Relaxed crystal structures

MgCd2Te3 (Cc), relaxed in HSEsol:
{"group": "Cc", "cell": {"a": 7.899, "b": 13.697, "c": 7.904, "beta": 109.11}, "sites": [["Mg", "4a", 0, 0.0831, 0], ["Cd", "4a", 0.0005, 0.2495, 0.5015], ["Cd", "4a", 0.0009, 0.4167, 0.0016], ["Te", "4a", 0.3727, 0.0836, 0.1258], ["Te", "4a", 0.3765, 0.2514, 0.6257], ["Te", "4a", 0.3768, 0.4183, 0.1281]]}

Mg3Cd8SnTe12 (P1), relaxed in HSEsol:
{"group": "P1", "cell": {"a": 7.906, "b": 8.026, "c": 13.859, "alpha": 90.9, "beta": 89.63, "gamma": 109.86}, "sites": [["Sn", "1a", 0.5265, 0.0188, 0.4287], ["Mg", "1a", 1.0012, 0.5028, 0.0831], ["Mg", "1a", 1.0038, 0.0011, 0.9185], ["Mg", "1a", 0.4941, 0.488, 0.5904], ["Cd", "1a", 0.495, 0.5092, 0.2432], ["Cd", "1a", 1.0022, 1.004, 0.2485], ["Cd", "1a", 0.4988, 1.0079, 0.0814], ["Cd", "1a", 1.0031, 0.5076, 0.4179], ["Cd", "1a", 0.9987, 0.4988, 0.7516], ["Cd", "1a", 0.5048, 0.994, 0.7621], ["Cd", "1a", 1.005, 0.9971, 0.5895], ["Cd", "1a", 0.4977, 0.4978, 0.9163], ["Te", "1a", 0.1256, 0.8825, 0.4161], ["Te", "1a", 0.6265, 0.3787, 0.0812], ["Te", "1a", 0.1184, 0.378, 0.2485], ["Te", "1a", 0.6243, 0.8806, 0.2426], ["Te", "1a", 0.1224, 0.8734, 0.0821], ["Te", "1a", 0.6279, 0.4199, 0.4142], ["Te", "1a", 0.6308, 0.8699, 0.9233], ["Te", "1a", 0.1193, 0.3717, 0.5828], ["Te", "1a", 0.6206, 0.364, 0.7517], ["Te", "1a", 0.1282, 0.8724, 0.7548], ["Te", "1a", 0.6326, 0.8485, 0.607], ["Te", "1a", 0.1196, 0.3717, 0.9177]]}

PbMg3Cd8Te12 (P1), relaxed in HSEsol:
{"group": "P1", "cell": {"a": 7.946, "b": 7.977, "c": 13.895, "alpha": 90.04, "beta": 89.95, "gamma": 109.08}, "sites": [["Pb", "1a", 0.5091, 0.0032, 0.4185], ["Mg", "1a", 0.9998, 0.501, 0.0823], ["Mg", "1a", 1.0026, 0.0018, 0.9169], ["Mg", "1a", 0.4959, 0.4974, 0.5898], ["Cd", "1a", 0.4947, 0.4968, 0.2435], ["Cd", "1a", 1.0019, 1.0022, 0.2439], ["Cd", "1a", 0.4986, 1.0003, 0.0757], ["Cd", "1a", 0.9985, 0.5028, 0.4169], ["Cd", "1a", 0.9991, 0.4997, 0.7512], ["Cd", "1a", 0.5, 0.9996, 0.7583], ["Cd", "1a", 1.0021, 1.0021, 0.5892], ["Cd", "1a", 0.498, 0.4976, 0.9166], ["Te", "1a", 0.1029, 0.8755, 0.4164], ["Te", "1a", 0.627, 0.3719, 0.0808], ["Te", "1a", 0.1195, 0.3768, 0.2487], ["Te", "1a", 0.6303, 0.8669, 0.2328], ["Te", "1a", 0.1256, 0.8724, 0.0795], ["Te", "1a", 0.6258, 0.4104, 0.4178], ["Te", "1a", 0.6321, 0.8703, 0.9172], ["Te", "1a", 0.1233, 0.3766, 0.5836], ["Te", "1a", 0.6232, 0.3712, 0.7515], ["Te", "1a", 0.1268, 0.8745, 0.7539], ["Te", "1a", 0.6316, 0.8612, 0.6029], ["Te", "1a", 0.1224, 0.3731, 0.918]]}

BaMg3Cd8Te12 (P1), relaxed in HSEsol:
{"group": "P1", "cell": {"a": 7.791, "b": 8.084, "c": 14.032, "alpha": 89.99, "beta": 90, "gamma": 110.12}, "sites": [["Ba", "1a", 0.6648, 0.0877, 0.4191], ["Mg", "1a", 0.9899, 0.504, 0.0839], ["Mg", "1a", 1.0028, 0.0057, 0.9175], ["Mg", "1a", 0.4732, 0.501, 0.5914], ["Cd", "1a", 0.4721, 0.4967, 0.2415], ["Cd", "1a", 1.0061, 0.9923, 0.2459], ["Cd", "1a", 0.5041, 1.0092, 0.0731], ["Cd", "1a", 1.0156, 0.5615, 0.4166], ["Cd", "1a", 0.9881, 0.5027, 0.7498], ["Cd", "1a", 0.5054, 1.0094, 0.7618], ["Cd", "1a", 1.0079, 0.9923, 0.5888], ["Cd", "1a", 0.486, 0.5017, 0.9167], ["Te", "1a", 0.167, 0.9264, 0.4171], ["Te", "1a", 0.6095, 0.3754, 0.0808], ["Te", "1a", 0.0885, 0.3737, 0.2541], ["Te", "1a", 0.6243, 0.8621, 0.2247], ["Te", "1a", 0.1226, 0.8736, 0.079], ["Te", "1a", 0.6314, 0.4786, 0.4182], ["Te", "1a", 0.627, 0.8712, 0.9177], ["Te", "1a", 0.0917, 0.3738, 0.5787], ["Te", "1a", 0.604, 0.3747, 0.7513], ["Te", "1a", 0.1239, 0.8752, 0.756], ["Te", "1a", 0.6263, 0.8582, 0.6121], ["Te", "1a", 0.1026, 0.3739, 0.9179]]}

Mg3HgCd8Te12 (P1), relaxed in HSEsol:
{"group": "P1", "cell": {"a": 7.914, "b": 7.915, "c": 13.703, "alpha": 90, "beta": 90, "gamma": 109.46}, "sites": [["Hg", "1a", 0.4988, -0.0002, 0.4168], ["Mg", "1a", 1, 0.5008, 0.0829], ["Mg", "1a", 1.0001, 0.0008, 0.917], ["Mg", "1a", 0.4985, 0.4991, 0.5834], ["Cd", "1a", 0.4988, 0.4987, 0.2498], ["Cd", "1a", 1, 1.0004, 0.2492], ["Cd", "1a", 0.4984, 1, 0.0827], ["Cd", "1a", 0.999, 0.4985, 0.4166], ["Cd", "1a", 0.9991, 0.4995, 0.7506], ["Cd", "1a", 0.4992, 0.9997, 0.75], ["Cd", "1a", 0.9988, 1, 0.584], ["Cd", "1a", 0.4987, 0.4996, 0.9166], ["Te", "1a", 0.1231, 0.8746, 0.4166], ["Te", "1a", 0.6275, 0.3757, 0.0831], ["Te", "1a", 0.1232, 0.3758, 0.2484], ["Te", "1a", 0.6241, 0.8746, 0.2497], ["Te", "1a", 0.1226, 0.8729, 0.0817], ["Te", "1a", 0.6232, 0.3757, 0.4179], ["Te", "1a", 0.6276, 0.8755, 0.9165], ["Te", "1a", 0.1265, 0.3756, 0.5837], ["Te", "1a", 0.6232, 0.3755, 0.7487], ["Te", "1a", 0.1234, 0.8754, 0.7517], ["Te", "1a", 0.6232, 0.8715, 0.5835], ["Te", "1a", 0.1226, 0.3729, 0.9181]]}

SrMg3Cd8Te12 (P1), relaxed in HSEsol:
{"group": "P1", "cell": {"a": 7.958, "b": 7.977, "c": 13.948, "alpha": 89.99, "beta": 89.98, "gamma": 109.05}, "sites": [["Sr", "1a", 0.5149, -0.0035, 0.4174], ["Mg", "1a", 0.9997, 0.5011, 0.0823], ["Mg", "1a", 1.0035, 0.0026, 0.9166], ["Mg", "1a", 0.4957, 0.4971, 0.5909], ["Cd", "1a", 0.4942, 0.4953, 0.2427], ["Cd", "1a", 1.0032, 1.0027, 0.2422], ["Cd", "1a", 0.4992, 0.9996, 0.073], ["Cd", "1a", 0.9949, 0.5065, 0.4168], ["Cd", "1a", 0.9992, 0.5, 0.751], ["Cd", "1a", 0.5, 0.9996, 0.7596], ["Cd", "1a", 1.0028, 1.0029, 0.5901], ["Cd", "1a", 0.4977, 0.4969, 0.9167], ["Te", "1a", 0.0977, 0.8779, 0.4162], ["Te", "1a", 0.6267, 0.3707, 0.0804], ["Te", "1a", 0.1185, 0.3782, 0.2492], ["Te", "1a", 0.6337, 0.8639, 0.227], ["Te", "1a", 0.1272, 0.8729, 0.0785], ["Te", "1a", 0.6227, 0.4114, 0.4183], ["Te", "1a", 0.6337, 0.8694, 0.9164], ["Te", "1a", 0.1223, 0.3784, 0.5831], ["Te", "1a", 0.6232, 0.3707, 0.752], ["Te", "1a", 0.1278, 0.8752, 0.7541], ["Te", "1a", 0.6337, 0.8596, 0.6068], ["Te", "1a", 0.1223, 0.374, 0.9179]]}

Mg3Cd8ZnTe12 (P1), relaxed in HSEsol:
{"group": "P1", "cell": {"a": 7.865, "b": 7.872, "c": 13.633, "alpha": 90.01, "beta": 89.99, "gamma": 109.46}, "sites": [["Zn", "1a", 0.5009, -0.0014, 0.4167], ["Mg", "1a", 0.9998, 0.5007, 0.0834], ["Mg", "1a", 0.999, -0.0001, 0.9169], ["Mg", "1a", 0.5005, 0.4998, 0.5799], ["Cd", "1a", 0.5003, 0.4991, 0.2538], ["Cd", "1a", 0.9999, 0.9987, 0.253], ["Cd", "1a", 0.4992, 0.9993, 0.0868], ["Cd", "1a", 0.9988, 0.4999, 0.4168], ["Cd", "1a", 0.9992, 0.4995, 0.7502], ["Cd", "1a", 0.4998, 0.9989, 0.7458], ["Cd", "1a", 0.9991, 0.999, 0.5801], ["Cd", "1a", 0.4992, 0.5001, 0.9167], ["Te", "1a", 0.1426, 0.8782, 0.4166], ["Te", "1a", 0.6267, 0.3772, 0.0848], ["Te", "1a", 0.1234, 0.3754, 0.2487], ["Te", "1a", 0.6208, 0.8779, 0.2589], ["Te", "1a", 0.121, 0.8732, 0.0831], ["Te", "1a", 0.62, 0.3565, 0.4181], ["Te", "1a", 0.625, 0.8777, 0.9164], ["Te", "1a", 0.1278, 0.3757, 0.5834], ["Te", "1a", 0.6223, 0.3768, 0.7473], ["Te", "1a", 0.1217, 0.8762, 0.7502], ["Te", "1a", 0.6202, 0.8753, 0.574], ["Te", "1a", 0.1219, 0.3725, 0.9183]]}

CaMg3Cd8Te12 (P1), relaxed in HSEsol:
{"group": "P1", "cell": {"a": 7.949, "b": 7.96, "c": 13.834, "alpha": 89.98, "beta": 89.99, "gamma": 109.1}, "sites": [["Ca", "1a", 0.5046, 0.0004, 0.4171], ["Mg", "1a", 0.9997, 0.5011, 0.0827], ["Mg", "1a", 1.0016, 0.0023, 0.9167], ["Mg", "1a", 0.4978, 0.5002, 0.5883], ["Cd", "1a", 0.4966, 0.498, 0.2453], ["Cd", "1a", 1.0005, 1.0014, 0.2445], ["Cd", "1a", 0.4984, 0.9999, 0.0767], ["Cd", "1a", 0.9968, 0.5026, 0.4168], ["Cd", "1a", 0.9992, 0.4998, 0.7508], ["Cd", "1a", 0.499, 1.0001, 0.756], ["Cd", "1a", 1.0002, 1.0016, 0.588], ["Cd", "1a", 0.4979, 0.4983, 0.9167], ["Te", "1a", 0.1052, 0.875, 0.4163], ["Te", "1a", 0.6272, 0.3728, 0.0815], ["Te", "1a", 0.1209, 0.3768, 0.2489], ["Te", "1a", 0.6286, 0.8693, 0.2366], ["Te", "1a", 0.1251, 0.8728, 0.0796], ["Te", "1a", 0.624, 0.3987, 0.4184], ["Te", "1a", 0.631, 0.8719, 0.9164], ["Te", "1a", 0.1248, 0.3769, 0.5834], ["Te", "1a", 0.6235, 0.3729, 0.7509], ["Te", "1a", 0.1255, 0.8751, 0.7533], ["Te", "1a", 0.6284, 0.8663, 0.5969], ["Te", "1a", 0.1227, 0.3737, 0.9181]]}

Mg3Cd8BeTe12 (P1), relaxed in HSEsol:
{"group": "P1", "cell": {"a": 7.805, "b": 7.818, "c": 13.558, "alpha": 90.01, "beta": 90, "gamma": 109.43}, "sites": [["Be", "1a", 0.5034, -0.0038, 0.4164], ["Mg", "1a", 0.9997, 0.5011, 0.0835], ["Mg", "1a", 0.9978, -0.0013, 0.9168], ["Mg", "1a", 0.5024, 0.4996, 0.5753], ["Cd", "1a", 0.5015, 0.4986, 0.2586], ["Cd", "1a", 1.0001, 0.9974, 0.2574], ["Cd", "1a", 0.4997, 0.9987, 0.0917], ["Cd", "1a", 0.998, 0.5, 0.4167], ["Cd", "1a", 0.9992, 0.4995, 0.7501], ["Cd", "1a", 0.5003, 0.9983, 0.7407], ["Cd", "1a", 0.9997, 0.998, 0.5752], ["Cd", "1a", 0.5001, 0.5013, 0.9168], ["Te", "1a", 0.1643, 0.8818, 0.4164], ["Te", "1a", 0.6258, 0.3788, 0.0868], ["Te", "1a", 0.1235, 0.3749, 0.2488], ["Te", "1a", 0.6171, 0.8812, 0.2695], ["Te", "1a", 0.1191, 0.8742, 0.0848], ["Te", "1a", 0.6158, 0.3343, 0.4182], ["Te", "1a", 0.622, 0.8804, 0.9162], ["Te", "1a", 0.1289, 0.3755, 0.5831], ["Te", "1a", 0.6211, 0.3785, 0.7455], ["Te", "1a", 0.1198, 0.8771, 0.7481], ["Te", "1a", 0.6167, 0.8794, 0.563], ["Te", "1a", 0.1213, 0.3722, 0.9184]]}
